Relaxed surfaces of PtSO4 (P42/m)

Miller indices refer to the conventional cell with roughly a = 4.3 Å, c = 8.7 Å. A slab's termination, or an adsorbate's site, needn't be the most stable one. Unless it was free, the lattice is the bulk crystal's, which may come from another functional.

A (100) slab (48 O, 12 Pt and 12 S atoms), relaxed in r2SCAN:
72
Lattice="8.83 0 0 0 8.6396 0 0 0 27.1793" pbc="T T F"
O 3.23 0.056 8.092
O 5.6 0.056 8.092
Pt 4.415 1.721 8.199
O 1.438 5.021 8.204
O 7.392 5.021 8.204
O 3.027 3.3 8.251
O 5.803 3.3 8.251
O 1.285 1.135 8.665
O 7.545 1.135 8.665
Pt 0 6.299 8.819
S 2.277 4.207 9.14
S 6.553 4.207 9.14
S 2.219 0.124 9.187
S 6.611 0.124 9.187
O 1.58 7.461 9.428
O 7.25 7.461 9.428
Pt 0 2.317 9.525
O 3.135 5.144 9.917
O 5.695 5.144 9.917
O 1.452 3.522 10.18
O 7.378 3.522 10.18
O 2.837 0.606 10.449
O 5.993 0.606 10.449
Pt 4.415 4.384 11.265
Pt 4.415 8.511 11.521
O 3.062 3.594 12.56
O 5.768 3.594 12.56
O 1.376 5.304 12.696
O 7.454 5.304 12.696
O 3.006 7.758 12.733
O 5.824 7.758 12.733
O 1.408 0.903 12.881
O 7.422 0.903 12.881
S 2.214 4.371 13.494
S 6.616 4.371 13.494
Pt 0 2.16 13.59
Pt 0 6.48 13.59
S 2.214 8.589 13.686
S 6.616 8.589 13.686
O 1.408 3.417 14.299
O 7.422 3.417 14.299
O 3.006 5.202 14.446
O 5.824 5.202 14.446
O 1.376 7.655 14.483
O 7.454 7.655 14.483
O 3.062 0.726 14.619
O 5.768 0.726 14.619
Pt 4.415 4.448 15.658
Pt 4.415 8.575 15.914
O 2.837 3.713 16.731
O 5.993 3.713 16.731
O 1.452 0.798 16.999
O 7.378 0.798 16.999
O 3.135 7.816 17.262
O 5.695 7.816 17.262
Pt 0 2.003 17.654
O 1.58 5.499 17.751
O 7.25 5.499 17.751
S 2.277 0.113 18.039
S 6.553 0.113 18.039
S 2.219 4.196 17.992
S 6.611 4.196 17.992
Pt 0 6.66 18.361
O 1.285 3.185 18.514
O 7.545 3.185 18.514
O 3.027 1.02 18.928
O 5.803 1.02 18.928
Pt 4.415 2.598 18.981
O 1.438 7.939 18.976
O 7.392 7.939 18.976
O 3.23 4.264 19.087
O 5.6 4.264 19.087

A (100) slab (24 O, 6 Pt and 6 S atoms), relaxed in r2SCAN with the first 12 atoms held:
36
Lattice="4.3198 0 0 0 8.83 0 0 0 25.9581" pbc="T T F"
Pt 0 4.415 11.43
O 0.81 3.028 12.651
O 0.81 5.802 12.651
O 3.381 1.387 12.78
O 3.381 7.443 12.78
Pt 2.16 0 13.59
S 0 2.207 13.59
S 0 6.622 13.59
O 0.939 1.387 14.399
O 0.939 7.443 14.399
O 3.51 3.028 14.528
O 3.51 5.802 14.528
O 0.803 2.458 8.339
O 0.803 6.372 8.339
Pt 1.027 4.415 8.37
O 3.197 1.241 8.721
O 3.197 7.589 8.721
S 4.214 2.028 9.438
S 4.214 6.802 9.438
Pt 1.967 0 9.658
O 3.467 3.088 10.175
O 3.467 5.742 10.175
O 0.69 1.305 10.465
O 0.69 7.525 10.465
Pt 4.311 4.415 15.777
O 0.789 3.02 16.941
O 0.789 5.81 16.941
O 3.41 1.348 17.033
O 3.41 7.482 17.033
Pt 2.186 0 17.805
S 4.291 2.225 17.931
S 4.291 6.605 17.931
O 0.981 1.338 18.621
O 0.981 7.492 18.621
O 3.554 2.968 18.882
O 3.554 5.862 18.882

A (201) slab (80 O, 20 Pt and 20 S atoms), relaxed in r2SCAN with the first 50 atoms held:
120
Lattice="8.6396 0 0 0 18.1806 0 0 0 25.8746" pbc="T T F"
Pt 2.16 16.128 10.839
Pt 6.48 16.128 10.839
O 3.51 12.964 11.032
O 7.83 12.964 11.032
O 0.81 3.806 11.306
O 5.13 3.806 11.306
O 0.939 14.588 11.296
O 5.258 14.588 11.296
S 0 0.091 11.364
S 4.32 0.091 11.364
O 3.381 5.369 11.821
O 7.701 5.369 11.821
Pt 0 11.326 11.888
Pt 4.32 11.326 11.888
O 0.939 17.283 11.955
O 5.258 17.283 11.955
S 0 4.38 12.413
S 4.32 4.38 12.413
O 3.51 0.665 12.47
O 7.83 0.665 12.47
O 3.381 8.064 12.48
O 7.701 8.064 12.48
O 0.81 9.689 12.745
O 5.13 9.689 12.745
Pt 2.16 6.524 12.937
Pt 6.48 6.524 12.937
O 3.51 3.36 13.13
O 7.83 3.36 13.13
O 0.939 4.985 13.394
O 5.258 4.985 13.394
O 0.81 12.383 13.404
O 5.13 12.383 13.404
S 0 8.669 13.462
S 4.32 8.669 13.462
O 3.381 13.947 13.919
O 7.701 13.947 13.919
Pt 0 1.723 13.986
Pt 4.32 1.723 13.986
O 0.939 7.679 14.053
O 5.258 7.679 14.053
S 0 12.957 14.511
S 4.32 12.957 14.511
O 3.51 9.243 14.569
O 7.83 9.243 14.569
O 3.381 16.641 14.578
O 7.701 16.641 14.578
O 0.81 0.085 14.843
O 5.13 0.085 14.843
Pt 2.16 15.101 15.035
Pt 6.48 15.101 15.035
O 0.631 4.729 7.12
O 4.951 4.729 7.121
O 3.245 6.335 7.697
O 7.564 6.336 7.695
S 4.242 5.332 8.193
S 8.562 5.333 8.191
O 3.287 8.96 8.41
O 7.606 8.961 8.41
O 0.731 10.582 8.525
O 5.049 10.582 8.524
Pt 2.063 7.471 8.846
Pt 6.383 7.471 8.846
O 3.398 4.341 9.004
O 7.717 4.341 9.001
O 0.736 13.423 9.138
O 5.055 13.424 9.137
O 0.806 5.965 9.248
O 5.127 5.965 9.249
S 4.304 9.654 9.288
S 8.624 9.654 9.288
Pt 4.266 2.792 9.846
Pt 8.584 2.794 9.845
O 3.366 15.001 9.754
O 7.687 15.001 9.754
O 0.85 8.576 9.953
O 5.171 8.577 9.953
S 0.029 13.953 10.244
S 4.348 13.953 10.244
O 3.507 10.22 10.438
O 7.827 10.221 10.438
O 3.38 17.689 10.376
O 7.696 17.693 10.379
O 0.802 1.13 10.657
O 5.124 1.128 10.653
O 3.516 11.928 15.233
O 7.821 11.94 15.229
O 5.173 2.787 15.49
O 0.755 2.939 15.458
O 0.934 13.555 15.508
O 5.256 13.559 15.506
S 0.032 17.19 15.543
S 4.31 17.261 15.587
O 7.786 4.67 15.85
O 3.51 4.461 15.901
Pt 0.098 10.299 15.989
Pt 4.45 10.289 15.992
O 0.99 16.227 16.13
O 5.258 16.256 16.151
S 0.097 3.754 16.512
S 4.428 3.495 16.579
O 3.789 7.208 16.649
O 7.996 7.207 16.73
O 1.065 8.834 16.849
O 7.901 17.569 16.787
O 3.639 17.819 16.771
O 5.436 8.861 16.916
Pt 2.448 5.793 17.014
Pt 6.649 5.78 17.103
Pt 2.215 1.102 17.349
O 1.126 4.37 17.36
Pt 8.455 1.094 17.533
O 3.746 2.539 17.483
O 5.398 4.192 17.453
O 7.971 2.969 17.567
S 0.272 7.868 17.737
S 4.584 7.885 17.741
O 1.327 6.922 18.223
O 5.564 6.914 18.333
O 3.82 8.517 18.757
O 8.243 8.49 18.825
